Relaxed structures: CuAu(101) on V-ended V2AlC(0001) (211 MAX structure)

The metal film is strained to fit the substrate, and the learned potential PET-MAD placed it. DFT then relaxed the substrate's upper half and the film's two nearest planes, with the rest of the film rigid.

The strained film alone (24 Au and 24 Cu atoms), relaxed in r2SCAN+rVV10:
48
Lattice="-7.1999 -2.4941 0 2.88 -9.9765 0 0 0 30.9077" pbc="T T F"
Au -4.106 -12.184 18.715
Cu -1.95 -10.52 18.742
Cu -4.826 -9.69 18.733
Au 0.215 -8.847 18.718
Au -2.682 -8.029 18.714
Au -5.56 -7.201 18.716
Cu -0.534 -6.36 18.724
Cu -3.396 -5.534 18.743
Cu -6.244 -4.694 18.731
Au -1.237 -3.87 18.72
Au -4.094 -3.031 18.713
Cu -1.943 -1.365 18.739
Au -0.511 -10.953 20.91
Au -3.391 -10.127 20.909
Cu 1.642 -9.305 20.886
Cu -1.244 -8.47 20.88
Cu -4.123 -7.644 20.884
Au 0.926 -6.802 20.907
Au -1.956 -5.966 20.903
Au -4.834 -5.141 20.911
Cu 0.2 -4.319 20.881
Cu -2.684 -3.482 20.89
Cu -5.557 -2.656 20.88
Au -0.511 -1.814 20.899
Au -4.058 -12.011 23.065
Cu -1.898 -10.348 23.065
Cu -4.778 -9.517 23.065
Au 0.262 -8.685 23.065
Au -2.618 -7.854 23.065
Au -5.498 -7.023 23.065
Cu -0.458 -6.191 23.065
Cu -3.338 -5.36 23.065
Cu -6.218 -4.529 23.065
Au -1.178 -3.697 23.065
Au -4.058 -2.866 23.065
Cu -1.898 -1.203 23.065
Au -0.305 -10.321 25.281
Au -3.185 -9.49 25.281
Cu 1.855 -8.658 25.281
Cu -1.025 -7.827 25.281
Cu -3.905 -6.995 25.281
Au 1.135 -6.164 25.281
Au -1.745 -5.333 25.281
Au -4.625 -4.501 25.281
Cu 0.415 -3.67 25.281
Cu -2.465 -2.838 25.281
Cu -5.345 -2.007 25.281
Au -0.305 -1.176 25.281

The substrate's slab alone (22 Al, 22 C and 44 V atoms), relaxed in r2SCAN+rVV10:
88
Lattice="-7.1999 -2.4941 0 2.88 -9.9765 0 0 0 30.9077" pbc="T T F"
Al -4.319 -10.809 5.5
Al -1.439 -10.809 5.5
Al -2.879 -8.315 5.5
Al 0.001 -8.315 5.5
Al -4.319 -5.821 5.5
Al -1.439 -5.821 5.5
Al 1.441 -5.821 5.5
Al -5.759 -3.327 5.5
Al -2.879 -3.327 5.5
Al 0.001 -3.327 5.5
Al -1.439 -0.833 5.5
V -2.88 -11.639 7.651
V -4.32 -9.145 7.651
V -1.44 -9.145 7.651
V 1.44 -9.145 7.651
V -5.76 -6.651 7.651
V -2.88 -6.651 7.651
V 0 -6.651 7.651
V -4.32 -4.157 7.651
V -1.44 -4.157 7.651
V -2.88 -1.663 7.651
V 0 -1.663 7.651
C -2.88 -9.977 8.779
C 0 -9.977 8.779
C -4.32 -7.482 8.779
C -1.44 -7.482 8.779
C 1.44 -7.482 8.779
C -5.76 -4.988 8.779
C -2.88 -4.988 8.779
C 0 -4.988 8.779
C -4.32 -2.494 8.779
C -1.44 -2.494 8.779
C 0 0 8.779
V -4.32 -10.808 9.905
V -1.44 -10.808 9.905
V -2.88 -8.314 9.905
V 0 -8.314 9.905
V -4.32 -5.82 9.905
V -1.44 -5.82 9.905
V 1.44 -5.82 9.905
V -5.76 -3.326 9.905
V -2.88 -3.326 9.905
V 0 -3.326 9.905
V -1.44 -0.831 9.905
Al -2.88 -11.639 12.056
Al -4.32 -9.145 12.056
Al -1.44 -9.145 12.056
Al 1.44 -9.145 12.056
Al -5.76 -6.651 12.056
Al -2.88 -6.651 12.056
Al 0 -6.651 12.056
Al -4.32 -4.157 12.056
Al -1.44 -4.157 12.056
Al -2.88 -1.663 12.056
Al 0 -1.663 12.056
V -4.322 -10.809 14.214
V -1.442 -10.809 14.214
V -2.882 -8.315 14.214
V -0.002 -8.315 14.214
V -4.322 -5.821 14.214
V -1.442 -5.821 14.214
V 1.438 -5.821 14.214
V -5.762 -3.327 14.214
V -2.882 -3.327 14.214
V -0.002 -3.327 14.214
V -1.442 -0.833 14.214
C -2.882 -9.979 15.363
C -0.002 -9.979 15.363
C -4.322 -7.484 15.363
C -1.442 -7.484 15.363
C 1.438 -7.484 15.363
C -5.762 -4.99 15.363
C -2.882 -4.99 15.363
C -0.002 -4.99 15.363
C -4.322 -2.496 15.363
C -1.442 -2.496 15.363
C -0.002 -0.002 15.363
V -2.882 -11.642 16.409
V -4.322 -9.148 16.409
V -1.442 -9.148 16.409
V 1.438 -9.147 16.409
V -5.762 -6.653 16.409
V -2.882 -6.653 16.409
V -0.002 -6.653 16.409
V -4.322 -4.159 16.409
V -1.442 -4.159 16.409
V -2.882 -1.665 16.409
V -0.002 -1.665 16.409

The strained film alone (24 Au and 24 Cu atoms), relaxed in r2SCAN+rVV10:
48
Lattice="-7.1999 -2.4941 0 2.88 -9.9765 0 0 0 30.9077" pbc="T T F"
Cu 0.261 -10.665 18.79
Cu -2.619 -9.834 18.79
Au 2.432 -8.989 18.753
Au -0.448 -8.158 18.753
Au -3.328 -7.326 18.753
Cu 1.701 -6.508 18.79
Cu -1.179 -5.677 18.79
Cu -4.059 -4.846 18.79
Au 0.992 -4.001 18.753
Au -1.888 -3.169 18.753
Au -4.768 -2.338 18.753
Cu 0.261 -1.52 18.79
Cu -3.283 -11.741 20.92
Cu 1.037 -8.415 20.92
Cu -1.843 -7.584 20.92
Cu -4.723 -6.752 20.92
Cu -0.403 -3.427 20.92
Cu -3.283 -2.595 20.92
Au -1.126 -10.08 20.958
Au -4.006 -9.248 20.958
Au 0.314 -5.923 20.958
Au -2.566 -5.092 20.958
Au -5.446 -4.26 20.958
Au -1.126 -0.935 20.958
Cu 0.354 -10.372 23.108
Cu -2.526 -9.54 23.108
Au 2.514 -8.709 23.108
Au -0.366 -7.878 23.108
Au -3.246 -7.046 23.108
Cu 1.794 -6.215 23.108
Cu -1.086 -5.383 23.108
Cu -3.966 -4.552 23.108
Au 1.074 -3.721 23.108
Au -1.806 -2.889 23.108
Au -4.686 -2.058 23.108
Cu 0.354 -1.227 23.108
Cu -3.093 -11.176 25.324
Au -0.933 -9.513 25.324
Au -3.813 -8.682 25.324
Cu 1.227 -7.85 25.324
Cu -1.653 -7.019 25.324
Cu -4.533 -6.187 25.324
Au 0.507 -5.356 25.324
Au -2.373 -4.525 25.324
Au -5.253 -3.693 25.324
Cu -0.213 -2.862 25.324
Cu -3.093 -2.031 25.324
Au -0.933 -0.368 25.324
